Relaxed structures: Mo(110) on Ca-ended CaTiO3(010) (orthorhombic perovskite structure)

The metal film is strained to fit the substrate, and the learned potential PET-MAD placed it. DFT then relaxed the substrate's upper half and the film's two nearest planes, with the rest of the film rigid.

The interface (16 Ca, 36 Mo, 48 O and 16 Ti atoms), relaxed in r2SCAN+rVV10:
116
Lattice="5.3505 5.4347 0 -5.3505 5.4347 0 0 0 34.1472" pbc="T T F"
O 1.167 3.881 5.5
O -3.841 6.599 5.5
O 1.509 6.599 5.5
O 1.167 9.316 5.5
Ti 2.575 2.798 5.876
Ti -5.249 5.515 5.876
Ti 0.101 5.515 5.876
Ti 2.575 8.232 5.876
O -1.208 1.426 6.039
O -1.466 4.143 6.039
O 3.884 4.143 6.039
O -1.208 6.86 6.039
Ca -0.094 2.89 7.539
Ca -2.58 5.608 7.539
Ca 2.77 5.608 7.539
Ca -0.094 8.325 7.539
O 2.238 2.638 7.677
O -4.913 5.356 7.677
O 0.438 5.356 7.677
O 2.238 8.073 7.677
O -1.126 1.592 9.255
O -1.549 4.309 9.255
O 3.802 4.309 9.255
O -1.126 7.027 9.255
Ti -0.014 5.365 9.607
Ti -2.66 8.082 9.607
Ti 2.691 8.082 9.607
Ti -0.014 10.8 9.607
O 1.13 3.892 9.913
O -3.805 6.61 9.913
O 1.546 6.61 9.913
O 1.13 9.327 9.913
Ca 0.046 2.489 11.477
O -2.262 2.82 11.477
Ca -2.721 5.206 11.477
Ca 2.629 5.206 11.477
O -0.414 5.537 11.477
O 4.937 5.537 11.477
Ca 0.046 7.923 11.477
O -2.262 8.255 11.477
O 1.12 3.845 13.086
O -3.791 6.571 13.104
O 1.558 6.567 13.101
O 1.103 9.286 13.101
Ti -0.004 5.426 13.395
Ti 5.342 5.435 13.398
Ti -2.675 8.141 13.367
Ti 2.671 8.154 13.359
O -1.132 1.57 13.702
O -1.578 4.288 13.668
O 3.796 4.288 13.719
O -1.126 7.013 13.696
O 2.264 2.613 15.328
Ca -0.044 2.919 15.255
O 0.344 5.283 15.264
O -4.928 5.367 15.347
Ca -2.607 5.644 15.265
Ca 2.665 5.637 15.251
O 2.264 8.087 15.3
Ca -0.066 8.389 15.263
O -1.132 1.588 16.938
O 3.81 4.31 16.924
O -1.151 7.019 16.89
O -1.583 4.246 16.989
Ti 2.634 8.117 17.139
Ti 0.006 0.01 17.242
Ti -0.039 5.394 17.248
Ti -2.673 8.143 17.174
O 1.501 6.588 17.349
O 1.151 3.873 17.495
O -3.803 6.632 17.628
O 1.152 9.34 17.567
Ca 2.643 5.285 18.82
Ca -0.07 2.551 18.916
Ca 0.083 7.862 18.896
Ca -2.671 5.172 18.987
O -0.397 5.552 19.038
O 4.883 5.622 19.24
O 2.888 7.927 19.258
O -2.134 8.409 19.258
Mo 2.834 7.569 21.23
Mo -2.043 8.562 21.196
Mo 4.725 5.647 21.279
Mo 0.487 2.607 21.946
Mo -1.249 4.451 21.904
Mo 1.742 5.057 21.871
Mo -3.13 6.221 21.945
Mo -0.122 6.851 21.867
Mo 1.011 9.231 21.886
Mo -1.027 2.284 24.028
Mo 3.171 5.343 23.966
Mo -0.425 8.962 24.024
Mo 1.979 2.928 24.095
Mo -2.789 4.105 24.071
Mo 0.181 4.734 24.096
Mo -4.584 5.933 24.084
Mo -1.598 6.563 24.088
Mo 1.382 7.139 24.059
Mo 0.477 2.615 26.363
Mo -1.306 4.427 26.363
Mo 1.666 5.03 26.363
Mo 4.639 5.634 26.363
Mo -3.09 6.238 26.363
Mo -0.117 6.842 26.363
Mo 2.855 7.446 26.363
Mo -1.901 8.654 26.363
Mo 1.072 9.257 26.363
Mo -1.009 2.313 28.586
Mo 1.964 2.917 28.586
Mo -2.792 4.125 28.586
Mo 0.18 4.729 28.586
Mo 3.153 5.332 28.586
Mo -4.576 5.936 28.586
Mo -1.603 6.54 28.586
Mo 1.369 7.144 28.586
Mo -0.414 8.955 28.586

The substrate's slab alone (16 Ca, 48 O and 16 Ti atoms), relaxed in r2SCAN+rVV10:
80
Lattice="5.3505 5.4347 0 -5.3505 5.4347 0 0 0 34.1472" pbc="T T F"
O 1.167 3.881 5.5
O -3.841 6.599 5.5
O 1.509 6.599 5.5
O 1.167 9.316 5.5
Ti 2.575 2.798 5.876
Ti -5.249 5.515 5.876
Ti 0.101 5.515 5.876
Ti 2.575 8.232 5.876
O -1.208 1.426 6.039
O -1.466 4.143 6.039
O 3.884 4.143 6.039
O -1.208 6.86 6.039
Ca -0.094 2.89 7.539
Ca -2.58 5.608 7.539
Ca 2.77 5.608 7.539
Ca -0.094 8.325 7.539
O 2.238 2.638 7.677
O -4.913 5.356 7.677
O 0.438 5.356 7.677
O 2.238 8.073 7.677
O -1.126 1.592 9.255
O -1.549 4.309 9.255
O 3.802 4.309 9.255
O -1.126 7.027 9.255
Ti -0.014 5.365 9.607
Ti -2.66 8.082 9.607
Ti 2.691 8.082 9.607
Ti -0.014 10.8 9.607
O 1.13 3.892 9.913
O -3.805 6.61 9.913
O 1.546 6.61 9.913
O 1.13 9.327 9.913
Ca 0.046 2.489 11.477
O -2.262 2.82 11.477
Ca -2.721 5.206 11.477
Ca 2.629 5.206 11.477
O -0.414 5.537 11.477
O 4.937 5.537 11.477
Ca 0.046 7.923 11.477
O -2.262 8.255 11.477
O 1.117 3.856 13.072
O -3.793 6.573 13.072
O 1.558 6.573 13.072
O 1.117 9.291 13.072
Ti 0.005 0.015 13.394
Ti -2.68 2.733 13.394
Ti 2.67 2.733 13.394
Ti 0.005 5.45 13.394
O -1.118 1.578 13.683
O -1.557 4.295 13.683
O 3.794 4.295 13.683
O -1.118 7.013 13.683
Ca -0.034 2.947 15.249
Ca -2.64 5.664 15.25
Ca 2.71 5.664 15.25
Ca -0.034 8.381 15.249
O 2.278 2.621 15.281
O -4.952 5.338 15.281
O 0.398 5.338 15.281
O 2.278 8.055 15.281
O -1.079 1.634 16.924
O -1.594 4.351 16.924
O 3.757 4.351 16.924
O -1.079 7.069 16.924
Ti 0.002 5.38 17.243
Ti -2.675 8.098 17.243
Ti 2.675 8.098 17.243
Ti 0.002 10.815 17.243
O 1.079 3.821 17.474
O -3.752 6.538 17.474
O 1.599 6.538 17.474
O 1.079 9.256 17.474
Ca -0.084 2.448 18.904
Ca -2.589 5.166 18.904
Ca 2.761 5.166 18.904
Ca -0.084 7.883 18.904
O -2.329 2.85 19.094
O -0.345 5.568 19.094
O 5.005 5.568 19.094
O -2.329 8.285 19.094

The strained film alone (36 Mo atoms), relaxed in r2SCAN+rVV10:
36
Lattice="5.3505 5.4347 0 -5.3505 5.4347 0 0 0 34.1472" pbc="T T F"
Mo 1.675 1.73 21.17
Mo -0.109 3.541 21.17
Mo 2.864 4.145 21.17
Mo -1.892 5.353 21.17
Mo 1.08 5.956 21.17
Mo 4.053 6.56 21.17
Mo -0.703 7.768 21.17
Mo 2.269 8.372 21.17
Mo 0.486 10.183 21.17
Mo 0.191 1.429 23.405
Mo -1.593 3.241 23.405
Mo 1.38 3.844 23.405
Mo 4.352 4.448 23.405
Mo -3.376 5.052 23.405
Mo -0.404 5.656 23.405
Mo 2.568 6.26 23.405
Mo -2.187 7.468 23.405
Mo 0.785 8.071 23.405
Mo 1.675 1.732 25.712
Mo -0.108 3.543 25.712
Mo 2.864 4.147 25.712
Mo -1.892 5.355 25.712
Mo 1.081 5.959 25.712
Mo 4.053 6.562 25.712
Mo -0.703 7.77 25.712
Mo 2.27 8.374 25.712
Mo 0.486 10.185 25.712
Mo 0.189 1.43 27.935
Mo -1.594 3.241 27.935
Mo 1.378 3.845 27.935
Mo 4.351 4.449 27.935
Mo -3.378 5.053 27.935
Mo -0.405 5.657 27.935
Mo 2.567 6.26 27.935
Mo -2.189 7.468 27.935
Mo 0.784 8.072 27.935
